Relaxed structures from a DFT study of these cases:
- W on In's site with added H near the interface of amorphous HfO2 on amorphous In3GaZn2O8
- W on In's site near the interface of amorphous HfO2 on amorphous In3GaZn2O8

They can include metastable forms and reference structures, such as a clean host or a free molecule. Learned potentials proposed many of the starting structures, and made any amorphous part.

A periodic cell (Ga10Hf40In29O160WZn20, net moment 1 μB), relaxed in r2SCAN:
260
Lattice="11 0 0 0 11 0 0 0 26.6804" pbc="T T T"
O 4.336 5.743 0.319
In 1.717 9.246 0.255
O 5.056 0.016 0.495
Ga 0.821 4.085 0.742
O 3.471 8.259 0.709
O 10.486 5.389 0.901
In 9.615 1.834 0.956
Zn 5.051 1.881 1.075
O 0.406 7.773 1.115
O 6.994 5.298 1.414
Zn 6.89 7.38 1.402
O 8.839 7.34 1.55
O 7.394 9.659 1.459
In 9.58 9.39 1.789
In 1.865 0.959 1.947
O 0.558 2.606 1.898
In 4.853 9.508 1.939
O 0.663 10.222 1.865
O 1.928 5.056 1.972
In 3.647 6.508 2.107
Zn 7.198 0.421 2.259
In 8.868 5.265 2.337
O 3.55 2.167 2.394
Zn 5.916 4.117 2.448
Ga 0.72 6.453 2.408
O 9.202 0.407 2.481
O 6.409 2.271 2.498
O 5.384 7.611 2.742
O 9.117 3.197 2.769
O 3.106 10.416 2.889
Zn 3.005 3.799 3.285
O 2.1 7.35 3.29
O 4.585 5.015 3.454
O 5.762 10.712 3.52
O 10.49 5.917 3.665
In 1.494 9.265 3.653
Zn 4.217 0.861 3.8
O 10.23 9.075 3.877
Zn 7.723 2.414 3.967
In 10.956 3.381 3.986
O 7.867 5.614 4.237
O 0.638 1.283 4.265
In 9.914 0.106 4.524
In 5.765 6.569 4.643
In 9.233 7.37 4.697
O 1.822 3.941 4.772
O 7.273 8.079 4.92
O 7.979 0.683 4.972
In 6.616 9.94 5.295
O 3.468 1.375 5.454
O 3.817 6.906 5.605
O 7.021 3.084 5.684
O 9.765 3.686 5.666
O 1.823 9.385 5.697
Ga 8.067 4.643 5.852
In 1.506 1.163 6.207
In 2.557 5.287 6.172
O 4.713 9.725 6.301
O 6.278 5.483 6.357
Ga 3.32 8.484 6.389
O 10.638 0.015 6.541
O 9.923 7.924 6.592
Ga 4.226 0.433 6.845
Zn 5.426 3.591 6.771
In 7.576 1.421 6.982
Zn 0.357 9.166 6.99
O 7.362 10.347 7.225
O 5.509 1.59 7.438
O 3.764 4.203 7.438
O 8.758 5.32 7.499
O 0.978 5.506 7.48
In 10.548 3.954 7.68
O 2.719 0.308 7.89
O 0.818 2.225 7.944
Ga 9.196 7.035 7.979
O 9.025 2.338 8.107
O 2.715 8.105 8.083
Zn 6.505 6.002 8.162
In 10.287 0.596 8.547
O 7.539 7.509 8.815
O 6.28 4.176 8.873
Zn 1.52 6.72 8.914
O 0.454 9.719 8.926
In 6.921 9.613 9.077
Zn 5.335 1.23 9.418
Zn 2.128 1.87 9.356
O 10.487 7.068 9.361
In 2.645 9.743 9.43
In 4.254 4.428 9.468
O 7.199 1.263 9.724
O 8.937 10.067 9.671
O 4.878 10.286 9.696
In 7.967 3.365 9.778
O 10.01 4.246 9.817
O 3.957 2.419 9.903
O 5.091 6.583 9.983
O 2.704 5.648 10.227
Ga 10.291 8.862 10.191
O 10.371 1.154 10.527
O 1.926 7.979 10.705
O 2.364 0.337 10.768
Ga 9.784 5.897 10.804
In 6.989 7.089 11.068
In 8.424 0.567 11.241
O 1.625 2.91 11.163
O 7.975 5.272 11.191
W 3.728 7.159 11.222
O 6.708 9.142 11.209
O 9.126 7.666 11.324
In 10.583 2.994 11.588
Ga 5.171 10.087 11.659
Zn 0.748 0.344 11.781
O 8.476 2.69 11.797
In 3.573 1.872 11.949
O 10.882 9.563 11.923
In 2.027 4.739 12.088
O 3.744 8.943 12.061
O 4.02 4.002 12.161
O 10.888 5.252 12.172
O 5.468 0.864 12.253
O 5.351 6.771 12.558
In 1.41 8.376 12.8
Zn 8.031 4.22 12.922
O 10.869 1.457 13.13
O 2.646 6.611 13.091
In 9.164 8.781 13.112
O 8.206 10.71 13.089
Ga 4.933 5.09 13.284
O 2.651 0.963 13.599
O 6.38 4.128 13.819
O 10.753 7.518 13.847
O 5.345 9.892 13.803
O 1.227 3.922 13.951
O 7.741 7.614 14.003
Zn 5.899 8.046 14.021
Hf 6.411 0.486 14.277
Zn 3.451 10.336 14.35
O 9.212 4.581 14.406
Hf 10.981 5.587 14.372
Zn 9.793 0.695 14.638
Hf 1.204 2.01 14.685
O 2.256 8.761 14.713
O 4.301 5.319 15.026
O 5.197 1.952 15.116
O 8.115 0.461 15.428
Hf 3.165 7.024 15.414
O 0.496 10.929 15.375
O 10.445 2.413 15.638
Zn 8.283 6.711 15.571
O 4.928 7.998 15.701
Hf 5.811 3.92 15.797
O 1.493 5.939 15.805
O 2.463 2.368 16.232
O 10.007 5.961 16.239
O 5.908 10.826 16.242
O 3.148 10.711 16.297
O 7.481 2.825 16.378
Hf 9.276 3.85 16.423
O 6.922 5.49 16.39
Hf 1.382 9.75 16.678
Hf 4.348 1.213 16.875
O 7.671 7.984 17.026
Hf 5.843 8.972 17.23
Hf 7.797 0.935 17.346
O 2.541 7.824 17.304
O 4.631 3.433 17.36
O 10.83 8.3 17.37
O 0.161 4.125 17.571
Hf 0.653 6.414 17.649
O 9.496 10.707 17.669
Hf 2.048 3.329 17.911
O 9.262 2.111 18.231
O 8.644 4.673 18.192
O 5.955 1.307 18.345
Hf 9.07 8.826 18.333
Hf 7.092 6.04 18.355
O 5.342 7.425 18.449
O 4.509 9.936 18.538
O 7.248 10.047 18.549
O 1.308 10.693 18.473
O 3.372 1.887 18.685
O 2.195 5.204 18.705
O 0.908 2.161 19.121
Hf 10.504 0.588 19.23
O 5.991 4.836 19.34
Hf 10.065 3.703 19.425
Hf 3.623 8.175 19.387
Hf 5.245 3.023 19.46
O 10.692 5.893 19.488
O 8.365 7.214 19.483
O 1.507 7.744 19.748
O 10.029 9.505 19.996
Hf 2.512 0.692 20.106
Hf 5.917 10.734 20.058
O 6.837 2.465 20.513
Hf 1.54 5.801 20.635
O 4.526 1.065 20.741
O 9.832 1.966 20.694
O 8.714 4.523 20.707
O 3.641 6.594 20.65
O 2.732 9.728 20.741
O 5.101 9.065 20.924
O 0.644 0.203 21.006
O 0.489 4.019 21.032
O 4.277 3.714 21.135
Hf 9.305 6.361 21.139
Hf 0.713 9.091 21.197
O 7.351 10.694 21.399
O 2.298 1.949 21.72
O 0.109 6.994 21.874
Hf 7.51 3.505 22.001
Hf 0.313 2.165 22.086
O 8.038 7.621 22.083
Hf 4.401 5.512 22.222
O 6.414 5.215 22.377
O 2.264 5.654 22.528
Hf 3.912 9.15 22.602
Hf 4.153 2.172 22.657
Hf 8.219 9.535 22.66
O 1.97 8.575 22.822
O 10.233 9.407 22.791
O 4.186 0.053 23.112
O 8.859 5.365 23.063
O 6.195 2.377 23.245
O 8.918 2.615 23.268
O 4.807 7.378 23.271
O 4.036 4.07 23.622
O 0.599 0.688 23.715
O 0.444 3.272 23.809
Hf 7.261 6.595 23.799
Hf 1.349 6.876 23.825
O 8.621 10.924 24.242
O 7.277 8.655 24.252
Hf 9.725 4.218 24.545
O 3.214 1.858 24.558
Hf 7.529 1.706 24.667
Hf 10.51 10.257 24.691
O 3.754 9.208 24.849
O 6.133 0.195 24.903
O 10.933 5.914 24.9
O 5.759 5.798 24.991
O 2.8 6.307 25.041
O 0.583 8.508 25.23
Hf 4.123 0.133 25.255
Hf 1.166 1.905 25.263
O 8.035 3.517 25.469
O 8.411 6.26 25.471
Hf 3.851 4.314 25.596
Hf 4.485 7.382 25.587
Hf 7.278 9.898 26.064
O 10.835 0.579 26.19
O 10.588 3.127 26.186
O 9.284 9.155 26.204
O 5.288 3.146 26.339
O 2.159 3.514 26.283
Zn 6.75 4.678 26.296
Hf 10.025 7.118 26.352
O 2.372 0.311 26.485
O 6.044 8.29 26.535
O 7.927 0.967 26.625

A periodic cell (Ga10Hf40In29O160WZn20, net moment 1 μB), relaxed in r2SCAN:
260
Lattice="11 0 0 0 11 0 0 0 26.6804" pbc="T T T"
O 4.34 5.732 0.31
In 1.727 9.246 0.261
O 5.072 0.001 0.485
Ga 0.824 4.083 0.736
O 3.482 8.251 0.701
In 9.616 1.832 0.947
O 10.485 5.378 0.876
Zn 5.046 1.872 1.069
O 0.425 7.754 1.101
O 6.994 5.295 1.402
Zn 6.9 7.379 1.397
O 7.405 9.648 1.45
O 8.851 7.335 1.53
In 9.594 9.38 1.786
O 0.556 2.605 1.881
In 4.853 9.504 1.942
O 0.677 10.201 1.871
In 1.849 0.954 1.995
O 1.933 5.048 1.969
In 3.657 6.496 2.102
Zn 7.21 0.408 2.252
In 8.875 5.263 2.316
O 3.551 2.158 2.388
Ga 0.734 6.449 2.408
O 9.217 0.398 2.463
O 6.412 2.261 2.472
Zn 5.929 4.111 2.452
O 9.121 3.195 2.745
O 5.394 7.606 2.73
O 3.117 10.408 2.901
Zn 3.012 3.79 3.286
O 2.116 7.337 3.292
O 4.589 5.007 3.449
O 5.775 10.704 3.511
O 10.503 5.895 3.654
In 1.515 9.251 3.678
Zn 4.239 0.863 3.792
Zn 7.737 2.396 3.929
O 10.248 9.061 3.872
In 10.958 3.389 3.967
O 0.673 1.278 4.228
O 7.877 5.616 4.209
In 9.944 0.101 4.508
In 5.77 6.571 4.632
In 9.247 7.363 4.698
O 1.828 3.909 4.783
O 8.005 0.678 4.939
O 7.281 8.063 4.941
In 6.638 9.937 5.284
O 3.5 1.387 5.449
O 7.03 3.074 5.634
O 3.835 6.906 5.618
O 9.779 3.691 5.661
O 1.857 9.355 5.723
Ga 8.081 4.629 5.807
In 2.549 5.3 6.149
In 1.53 1.23 6.189
O 6.277 5.438 6.316
O 4.744 9.726 6.327
Ga 3.356 8.477 6.424
O 10.68 0.045 6.525
O 9.944 7.941 6.59
Zn 5.403 3.577 6.69
Ga 4.249 0.439 6.84
In 7.609 1.437 6.938
Zn 0.368 9.195 6.982
O 7.412 10.365 7.195
O 5.537 1.615 7.411
O 3.756 4.192 7.408
O 8.749 5.342 7.474
O 0.989 5.519 7.487
In 10.552 3.965 7.678
O 2.746 0.341 7.898
O 0.831 2.246 7.947
Ga 9.231 7.048 7.975
O 9.031 2.356 8.104
Zn 6.635 5.952 8.09
O 2.789 8.102 8.143
In 10.301 0.61 8.53
O 7.548 7.499 8.815
O 6.28 4.215 8.904
Zn 1.534 6.742 8.907
O 0.487 9.725 8.929
In 6.956 9.618 9.031
Zn 2.156 1.875 9.342
Zn 5.361 1.295 9.376
In 4.249 4.462 9.415
O 10.513 7.071 9.366
In 2.675 9.772 9.426
O 8.96 10.075 9.641
O 7.216 1.28 9.736
O 4.958 10.349 9.675
In 7.961 3.36 9.783
O 10.004 4.254 9.822
O 3.97 2.457 9.911
O 5.032 6.626 10.043
Ga 10.302 8.871 10.178
O 2.713 5.669 10.263
O 10.383 1.142 10.523
O 2.405 0.33 10.793
Ga 9.777 5.894 10.808
O 1.919 8.004 10.77
In 6.984 7.087 11.043
In 8.441 0.558 11.238
O 1.61 2.873 11.152
O 7.965 5.27 11.214
O 6.81 9.163 11.205
W 3.71 7.163 11.284
O 9.132 7.656 11.312
In 10.564 2.975 11.58
Ga 5.32 10.179 11.606
Zn 0.765 0.334 11.774
O 8.475 2.682 11.811
O 3.942 8.914 11.754
In 3.593 1.877 11.948
O 10.838 9.575 11.93
In 1.991 4.678 12.078
O 3.995 4.009 12.203
O 10.882 5.254 12.185
O 5.518 0.927 12.277
O 5.333 6.76 12.582
In 1.275 8.292 12.804
Zn 7.992 4.202 12.927
O 2.684 6.567 12.952
O 10.864 1.435 13.129
In 9.096 8.787 13.085
O 8.185 10.733 13.108
Ga 4.913 5.082 13.33
O 2.652 0.979 13.599
O 5.279 9.897 13.726
O 6.358 4.122 13.861
O 10.671 7.49 13.873
O 1.205 3.907 13.964
O 7.711 7.617 14.019
Zn 5.884 8.072 14.014
Hf 6.384 0.482 14.292
O 9.181 4.547 14.419
Hf 10.939 5.552 14.376
Zn 3.414 10.357 14.354
Zn 9.768 0.665 14.622
O 2.31 8.708 14.596
Hf 1.177 1.991 14.687
O 5.184 1.944 15.146
O 4.275 5.332 15.066
O 8.089 0.471 15.445
O 0.482 10.891 15.367
Hf 3.173 7.052 15.474
O 10.421 2.382 15.642
Zn 8.263 6.706 15.577
O 4.942 8.012 15.704
Hf 5.787 3.916 15.836
O 1.47 5.971 15.762
O 2.441 2.323 16.24
O 9.983 5.94 16.244
O 5.865 10.786 16.215
O 3.119 10.671 16.294
O 7.456 2.828 16.413
Hf 9.262 3.828 16.432
O 6.901 5.491 16.406
Hf 1.345 9.752 16.72
Hf 4.321 1.176 16.885
O 7.676 7.976 17.04
Hf 5.852 8.964 17.244
O 2.532 7.842 17.292
Hf 7.798 0.938 17.362
O 4.569 3.431 17.375
O 10.822 8.283 17.381
O 0.169 4.117 17.554
Hf 0.629 6.381 17.631
O 9.503 10.706 17.677
Hf 2.067 3.318 17.909
O 9.26 2.114 18.233
O 8.65 4.675 18.191
O 5.942 1.298 18.331
Hf 9.071 8.825 18.347
Hf 7.099 6.035 18.367
O 5.338 7.421 18.455
O 4.511 9.942 18.534
O 7.249 10.055 18.546
O 1.292 10.694 18.483
O 3.363 1.857 18.689
O 2.188 5.212 18.68
O 0.907 2.166 19.124
Hf 10.496 0.594 19.247
O 5.989 4.819 19.323
Hf 10.077 3.708 19.427
Hf 3.639 8.185 19.42
Hf 5.237 3.012 19.465
O 10.697 5.894 19.479
O 8.369 7.214 19.492
O 1.527 7.756 19.761
O 10.028 9.509 20.005
Hf 2.506 0.7 20.134
Hf 5.913 10.739 20.062
O 6.839 2.451 20.501
Hf 1.549 5.807 20.628
O 3.654 6.578 20.64
O 4.526 1.068 20.747
O 9.828 1.976 20.697
O 8.711 4.522 20.693
O 2.733 9.742 20.754
O 5.093 9.062 20.918
O 0.636 0.208 21.015
O 0.489 4.027 21.03
O 4.275 3.711 21.131
Hf 9.312 6.354 21.149
Hf 0.716 9.093 21.207
O 7.35 10.682 21.394
O 2.294 1.957 21.733
O 0.119 6.994 21.865
Hf 7.521 3.495 21.993
Hf 0.305 2.172 22.104
O 8.046 7.615 22.081
Hf 4.409 5.512 22.226
O 6.422 5.205 22.367
O 2.271 5.656 22.518
Hf 3.914 9.152 22.619
Hf 4.158 2.174 22.666
Hf 8.227 9.529 22.659
O 1.977 8.575 22.825
O 10.241 9.398 22.793
O 4.184 0.056 23.112
O 8.867 5.355 23.05
O 6.203 2.373 23.231
O 8.932 2.611 23.259
O 4.816 7.375 23.261
O 4.041 4.068 23.616
O 0.599 0.691 23.717
O 0.455 3.278 23.811
Hf 7.269 6.588 23.798
Hf 1.357 6.872 23.827
O 7.285 8.65 24.243
O 8.63 10.922 24.231
Hf 9.73 4.217 24.548
O 3.224 1.862 24.562
Hf 7.535 1.698 24.661
Hf 10.516 10.251 24.696
O 3.768 9.204 24.843
O 6.139 0.189 24.89
O 10.941 5.912 24.888
O 5.765 5.79 24.982
O 2.81 6.301 25.03
O 0.595 8.504 25.227
Hf 4.128 0.132 25.261
Hf 1.174 1.895 25.273
O 8.033 3.513 25.454
O 8.425 6.247 25.455
Hf 3.854 4.303 25.592
Hf 4.494 7.374 25.589
Hf 7.281 9.893 26.059
O 10.843 0.565 26.193
O 10.588 3.113 26.172
O 9.289 9.149 26.191
O 5.29 3.129 26.322
O 2.158 3.517 26.273
Zn 6.746 4.663 26.293
Hf 10.036 7.116 26.345
O 2.38 0.309 26.481
O 6.059 8.276 26.519
O 7.932 0.96 26.609

A periodic cell (Ga10Hf40In29O160WZn20, charge +1, net moment 2 μB), relaxed in r2SCAN:
260
Lattice="11 0 0 0 11 0 0 0 26.6804" pbc="T T T"
O 4.347 5.74 0.324
In 1.726 9.247 0.262
O 5.069 0.015 0.504
Ga 0.831 4.084 0.745
O 3.478 8.257 0.716
O 10.5 5.389 0.902
In 9.627 1.832 0.954
Zn 5.048 1.883 1.073
O 0.416 7.772 1.121
O 7.001 5.301 1.414
Zn 6.903 7.383 1.407
O 7.409 9.648 1.463
O 8.853 7.339 1.558
In 9.596 9.388 1.79
O 0.569 2.608 1.903
In 4.859 9.506 1.944
O 0.679 10.216 1.882
In 1.87 0.956 1.963
O 1.939 5.053 1.978
In 3.655 6.506 2.109
Zn 7.205 0.425 2.22
In 8.879 5.263 2.327
O 3.556 2.164 2.4
Zn 5.92 4.119 2.442
Ga 0.731 6.451 2.412
O 9.215 0.405 2.475
O 6.414 2.273 2.485
O 5.393 7.611 2.748
O 9.129 3.197 2.765
O 3.119 10.413 2.905
Zn 3.012 3.798 3.283
O 2.111 7.339 3.303
O 4.592 5.012 3.458
O 5.778 10.717 3.512
O 10.504 5.906 3.668
In 1.515 9.256 3.668
Zn 4.234 0.863 3.798
Zn 7.733 2.394 3.936
O 10.246 9.072 3.883
In 10.967 3.387 3.976
O 7.884 5.621 4.225
O 0.659 1.286 4.259
In 9.937 0.108 4.511
In 5.772 6.569 4.637
In 9.243 7.368 4.689
O 1.833 3.925 4.781
O 7.281 8.068 4.945
O 8.003 0.678 4.953
In 6.632 9.94 5.276
O 3.489 1.376 5.458
O 7.038 3.073 5.65
O 3.831 6.905 5.624
O 9.787 3.689 5.667
O 1.847 9.365 5.718
Ga 8.087 4.627 5.817
In 1.525 1.188 6.201
In 2.558 5.293 6.158
O 6.28 5.443 6.323
O 4.738 9.723 6.316
Ga 3.347 8.481 6.417
O 10.663 0.027 6.533
O 9.94 7.923 6.585
Zn 5.417 3.578 6.712
Ga 4.248 0.433 6.846
In 7.606 1.428 6.949
Zn 0.36 9.179 6.982
O 7.399 10.357 7.194
O 5.535 1.606 7.411
O 3.767 4.196 7.419
O 8.75 5.328 7.483
O 0.994 5.508 7.489
In 10.557 3.954 7.681
O 2.743 0.322 7.9
O 0.832 2.229 7.944
Ga 9.224 7.036 7.973
O 9.037 2.343 8.101
Zn 6.621 5.947 8.104
O 2.777 8.101 8.133
In 10.302 0.599 8.538
O 7.547 7.492 8.81
O 6.286 4.189 8.89
Zn 1.531 6.734 8.91
O 0.482 9.713 8.925
In 6.957 9.611 9.031
Zn 2.15 1.861 9.347
Zn 5.366 1.287 9.383
In 4.257 4.447 9.432
O 10.506 7.062 9.36
In 2.671 9.757 9.433
O 8.96 10.067 9.639
O 7.224 1.269 9.727
O 4.964 10.344 9.662
In 7.969 3.352 9.781
O 10.007 4.241 9.818
O 3.969 2.442 9.907
O 5.046 6.585 10.039
O 2.713 5.659 10.249
Ga 10.299 8.86 10.177
O 10.383 1.134 10.526
O 2.399 0.319 10.789
Ga 9.776 5.883 10.803
O 1.909 7.986 10.756
O 1.609 2.861 11.145
In 6.984 7.076 11.052
In 8.442 0.552 11.241
O 7.964 5.259 11.203
O 6.803 9.149 11.189
W 3.711 7.146 11.273
O 9.13 7.646 11.31
In 10.565 2.966 11.593
Ga 5.319 10.168 11.606
O 3.935 8.906 11.705
Zn 0.767 0.327 11.785
O 8.473 2.676 11.804
In 3.595 1.872 11.947
O 10.842 9.563 11.924
In 1.989 4.666 12.07
O 4.003 4.011 12.177
O 10.88 5.241 12.176
O 5.519 0.92 12.263
O 5.329 6.758 12.573
In 1.277 8.273 12.792
Zn 7.989 4.194 12.928
O 2.689 6.549 12.923
O 10.857 1.425 13.132
In 9.101 8.777 13.087
O 8.176 10.712 13.098
Ga 4.907 5.078 13.328
O 2.648 0.972 13.589
O 5.27 9.886 13.703
O 6.352 4.119 13.854
O 10.674 7.478 13.86
O 1.204 3.895 13.953
O 7.709 7.603 14.006
Zn 5.883 8.067 14.019
Hf 6.378 0.473 14.294
O 9.184 4.53 14.412
Hf 10.938 5.541 14.374
Zn 3.408 10.351 14.357
Zn 9.772 0.659 14.643
O 2.325 8.689 14.567
Hf 1.178 1.981 14.693
O 5.181 1.937 15.14
O 4.271 5.329 15.06
O 8.085 0.461 15.44
O 0.487 10.882 15.364
Hf 3.173 7.052 15.483
O 10.425 2.377 15.647
Zn 8.255 6.705 15.579
O 4.945 8.01 15.705
Hf 5.786 3.911 15.835
O 1.468 5.966 15.755
O 2.441 2.32 16.241
O 9.979 5.934 16.235
O 5.855 10.775 16.204
O 3.112 10.664 16.293
O 7.456 2.821 16.407
Hf 9.259 3.824 16.435
O 6.899 5.486 16.406
Hf 1.339 9.75 16.739
Hf 4.318 1.171 16.885
O 7.676 7.974 17.04
Hf 5.851 8.961 17.249
O 2.521 7.847 17.287
Hf 7.799 0.936 17.363
O 4.571 3.426 17.373
O 10.817 8.277 17.385
O 0.166 4.117 17.554
Hf 0.623 6.374 17.628
O 9.505 10.705 17.678
Hf 2.063 3.317 17.912
O 9.255 2.114 18.236
O 8.65 4.675 18.193
O 5.942 1.295 18.328
Hf 7.097 6.032 18.37
Hf 9.068 8.824 18.353
O 5.334 7.418 18.457
O 4.511 9.942 18.537
O 7.248 10.055 18.546
O 1.29 10.696 18.491
O 3.361 1.855 18.691
O 2.184 5.211 18.68
O 0.903 2.168 19.129
Hf 10.491 0.596 19.255
O 5.99 4.813 19.328
Hf 10.075 3.71 19.432
Hf 3.644 8.188 19.435
Hf 5.236 3.007 19.468
O 10.696 5.897 19.482
O 8.364 7.213 19.497
O 1.534 7.761 19.772
O 10.029 9.509 20.01
Hf 2.504 0.703 20.141
Hf 5.913 10.741 20.066
O 6.837 2.44 20.506
Hf 1.55 5.81 20.632
O 3.656 6.573 20.645
O 9.823 1.981 20.703
O 8.71 4.526 20.701
O 4.524 1.067 20.752
O 2.732 9.748 20.767
O 5.088 9.061 20.922
O 0.632 0.213 21.022
O 0.487 4.029 21.036
O 4.282 3.708 21.14
Hf 9.311 6.358 21.153
Hf 0.715 9.095 21.215
O 7.347 10.677 21.401
O 2.295 1.96 21.742
O 0.119 6.996 21.871
Hf 7.519 3.489 21.993
Hf 0.304 2.176 22.105
O 8.044 7.618 22.091
Hf 4.412 5.51 22.232
O 6.425 5.203 22.378
O 2.272 5.657 22.524
Hf 3.912 9.155 22.627
Hf 4.159 2.175 22.672
Hf 8.224 9.531 22.671
O 1.975 8.577 22.836
O 10.238 9.402 22.803
O 4.192 0.057 23.123
O 8.873 5.362 23.063
O 6.205 2.373 23.245
O 8.929 2.614 23.27
O 4.812 7.378 23.271
O 4.042 4.069 23.627
O 0.6 0.693 23.724
O 0.454 3.279 23.821
Hf 7.273 6.586 23.803
Hf 1.359 6.871 23.831
O 7.285 8.648 24.26
O 8.627 10.922 24.251
O 3.224 1.86 24.572
Hf 9.73 4.221 24.555
Hf 7.535 1.704 24.674
Hf 10.518 10.255 24.701
O 6.141 0.192 24.91
O 10.944 5.914 24.905
O 3.763 9.208 24.857
O 5.767 5.796 24.992
O 2.811 6.303 25.044
O 0.593 8.506 25.238
Hf 4.133 0.135 25.268
Hf 1.176 1.904 25.273
O 8.043 3.512 25.476
O 8.425 6.248 25.474
Hf 3.858 4.311 25.601
Hf 4.495 7.378 25.592
Hf 7.286 9.89 26.066
O 10.847 0.574 26.202
O 10.597 3.124 26.191
O 9.293 9.151 26.208
O 5.298 3.143 26.337
O 2.169 3.512 26.291
Zn 6.756 4.676 26.298
Hf 10.038 7.118 26.355
O 2.383 0.31 26.497
O 6.049 8.288 26.542
O 7.931 0.962 26.636
